Relaxed structures: Fm-3m NaF(100) on R-3m BaSiF6(10-10)

5 cells of NaF(100) on 1 of BaSiF6(10-10), with [031] along [0001]; the film is strained by −0.8% and −3.5% in the plane and +0.9% along its normal. The learned potential PET-MAD placed the film on the substrate, for up to three pairs of terminations. DFT then relaxed up to 6 Å on each side of the interface, with the rest of the substrate held and the rest of the film rigid, and the same atoms of each slab alone.

The interface (9 Ba, 94 F, 40 Na and 9 Si atoms), relaxed in r2SCAN+rVV10:
152
Lattice="6.9385 0 0 0 7.1311 0 0 0 51.2" pbc="T T F"
F 4.619 7.128 6.895
F 6.694 1.175 7.553
F 6.703 5.965 7.555
Si 5.69 0.002 8.189
Ba 2.178 0.002 8.37
F 4.68 1.203 8.916
F 4.688 5.926 8.918
F 0.153 3.567 9.018
F 6.655 0.005 9.634
F 2.195 2.389 9.555
F 2.198 4.743 9.554
Si 1.205 3.567 10.299
Ba 4.721 3.567 10.334
F 2.455 0 11.056
F 0.265 2.373 11.057
F 0.264 4.763 11.056
F 2.275 3.567 11.617
F 4.457 1.182 11.733
F 4.459 5.947 11.734
Si 3.466 0 12.428
Ba 6.924 0.003 12.396
F 2.47 1.187 13.111
F 4.782 3.566 13.112
F 2.47 5.944 13.111
F 4.469 0 13.796
F 6.782 2.378 13.798
F 6.782 4.753 13.798
Ba 2.313 3.566 14.484
Si 5.782 3.566 14.484
F 0.157 0 15.171
F 4.782 2.378 15.169
F 4.782 4.753 15.169
F 2.156 1.187 15.857
F 6.782 3.566 15.855
F 2.156 5.944 15.857
Si 1.156 0 16.542
Ba 4.626 0 16.542
F 0.157 1.187 17.228
F 2.47 3.566 17.23
F 0.157 5.944 17.228
F 2.156 0 17.913
F 4.469 2.378 17.915
F 4.469 4.753 17.915
Ba 0 3.566 18.601
Si 3.469 3.566 18.601
F 4.783 0 19.288
F 2.47 2.378 19.286
F 2.47 4.753 19.286
F 6.782 1.187 19.974
F 4.469 3.566 19.972
F 6.782 5.944 19.974
Ba 2.312 0 20.681
Si 5.783 0.002 20.66
F 4.784 1.188 21.334
F 4.781 5.947 21.335
F 0.07 3.539 21.478
F 2.089 2.362 22.047
F 2.065 4.75 22.026
F 6.779 7.129 22.029
Ba 4.566 3.584 22.706
Si 1.139 3.552 22.802
F 2.571 7.095 23.431
F 0.145 4.73 23.538
F 0.171 2.374 23.557
F 4.53 1.244 24.052
F 2.206 3.584 24.073
F 4.598 5.968 24.091
Si 3.59 0.035 24.8
Ba 0.168 7.086 24.819
F 2.573 1.185 25.481
F 2.672 5.968 25.54
F 4.692 0.09 26.071
F 0.439 6.589 27.411
Na 2.634 5.822 27.892
Na 1.246 1.573 28.074
F 6.085 2.229 28.07
Na 3.963 2.928 28.083
F 1.889 3.712 28.129
Na 6.758 4.383 28.071
Na 5.31 0.103 28.179
F 4.7 5.058 28.17
F 3.239 0.812 28.314
F 5.402 0.102 30.444
F 1.179 1.522 30.421
Na 6.057 2.271 30.404
Na 1.906 3.672 30.404
F 6.762 4.423 30.395
Na 4.646 5.096 30.42
F 2.564 5.815 30.422
Na 3.285 0.814 30.489
F 3.982 2.955 30.453
Na 0.525 6.532 30.521
F 6.061 2.253 32.739
Na 3.979 2.965 32.747
F 1.894 3.676 32.739
Na 6.753 4.387 32.739
F 4.676 5.106 32.742
Na 5.368 0.115 32.756
F 3.282 0.82 32.763
Na 1.202 1.545 32.751
Na 2.595 5.806 32.752
F 0.514 6.529 32.769
F 5.367 0.111 35.058
Na 3.286 0.824 35.058
F 1.204 1.537 35.058
Na 6.061 2.25 35.058
F 3.979 2.963 35.058
Na 1.898 3.677 35.058
F 6.755 4.39 35.058
Na 4.673 5.103 35.058
F 2.592 5.816 35.058
Na 0.51 6.529 35.058
Na 5.367 0.111 37.352
F 3.286 0.824 37.352
Na 1.204 1.537 37.352
F 6.061 2.25 37.352
Na 3.979 2.963 37.352
F 1.898 3.677 37.352
Na 6.755 4.39 37.352
F 4.673 5.103 37.352
Na 2.592 5.816 37.352
F 0.51 6.529 37.352
F 5.367 0.111 39.647
Na 3.286 0.824 39.647
F 1.204 1.537 39.647
Na 6.061 2.25 39.647
F 3.979 2.963 39.647
Na 1.898 3.677 39.647
F 6.755 4.39 39.647
Na 4.673 5.103 39.647
F 2.592 5.816 39.647
Na 0.51 6.529 39.647
F 3.293 0.828 41.95
F 6.068 2.255 41.95
F 1.905 3.681 41.95
F 4.681 5.107 41.95
F 0.517 6.533 41.95
Na 5.373 0.115 41.957
Na 1.21 1.542 41.957
Na 3.985 2.968 41.957
Na 6.761 4.394 41.957
Na 2.598 5.82 41.957
Na 3.286 0.823 44.246
Na 6.062 2.249 44.246
Na 1.899 3.675 44.246
Na 4.674 5.102 44.246
Na 0.511 6.528 44.246
F 5.369 0.111 44.287
F 1.206 1.537 44.287
F 3.981 2.963 44.287
F 6.756 4.389 44.287
F 2.593 5.816 44.287

The strained slab of Fm-3m NaF(100) alone (40 F and 40 Na atoms), relaxed in r2SCAN+rVV10:
80
Lattice="6.9385 0 0 0 7.1311 0 0 0 30.24" pbc="T T F"
F 3.291 0.821 7.047
F 1.904 3.674 7.05
F 4.679 5.1 7.05
F 0.516 6.527 7.049
Na 5.373 0.108 7.066
Na 1.21 1.535 7.065
F 6.067 2.248 7.052
Na 3.985 2.96 7.066
Na 6.761 4.386 7.068
Na 2.598 5.812 7.064
F 5.372 0.109 9.368
Na 3.291 0.822 9.361
F 1.21 1.536 9.368
Na 6.066 2.248 9.369
F 3.984 2.961 9.368
Na 1.903 3.675 9.362
F 6.76 4.388 9.368
Na 4.678 5.099 9.363
F 2.597 5.815 9.367
Na 0.515 6.529 9.361
Na 5.372 0.111 11.676
F 3.291 0.824 11.675
Na 1.209 1.536 11.675
F 6.066 2.25 11.675
Na 3.984 2.962 11.675
F 1.904 3.676 11.675
Na 6.762 4.391 11.674
F 4.679 5.102 11.674
Na 2.598 5.815 11.674
F 0.516 6.529 11.674
F 5.373 0.112 13.981
Na 3.291 0.825 13.981
F 1.21 1.538 13.981
Na 6.067 2.251 13.981
F 3.985 2.964 13.981
Na 1.904 3.677 13.981
F 6.761 4.39 13.981
Na 4.679 5.103 13.981
F 2.598 5.816 13.981
Na 0.516 6.529 13.981
Na 5.373 0.112 16.276
F 3.291 0.825 16.276
Na 1.21 1.538 16.276
F 6.067 2.251 16.276
Na 3.985 2.964 16.276
F 1.904 3.677 16.276
Na 6.761 4.39 16.276
F 4.679 5.103 16.276
Na 2.598 5.816 16.276
F 0.516 6.529 16.276
F 5.373 0.112 18.57
Na 3.291 0.825 18.57
F 1.21 1.538 18.57
Na 6.067 2.251 18.57
F 3.985 2.964 18.57
Na 1.904 3.677 18.57
F 6.761 4.39 18.57
Na 4.679 5.103 18.57
F 2.598 5.816 18.57
Na 0.516 6.529 18.57
Na 5.379 0.116 20.881
F 3.299 0.829 20.873
Na 1.216 1.542 20.881
F 6.074 2.255 20.873
Na 3.991 2.968 20.881
F 1.911 3.681 20.873
Na 6.767 4.394 20.881
F 4.686 5.108 20.873
Na 2.603 5.821 20.881
F 0.523 6.534 20.873
F 5.374 0.111 23.21
Na 3.292 0.823 23.17
F 1.211 1.538 23.21
Na 6.068 2.25 23.17
F 3.987 2.964 23.21
Na 1.905 3.676 23.17
F 6.762 4.39 23.21
Na 4.68 5.102 23.17
F 2.599 5.816 23.21
Na 0.517 6.528 23.17
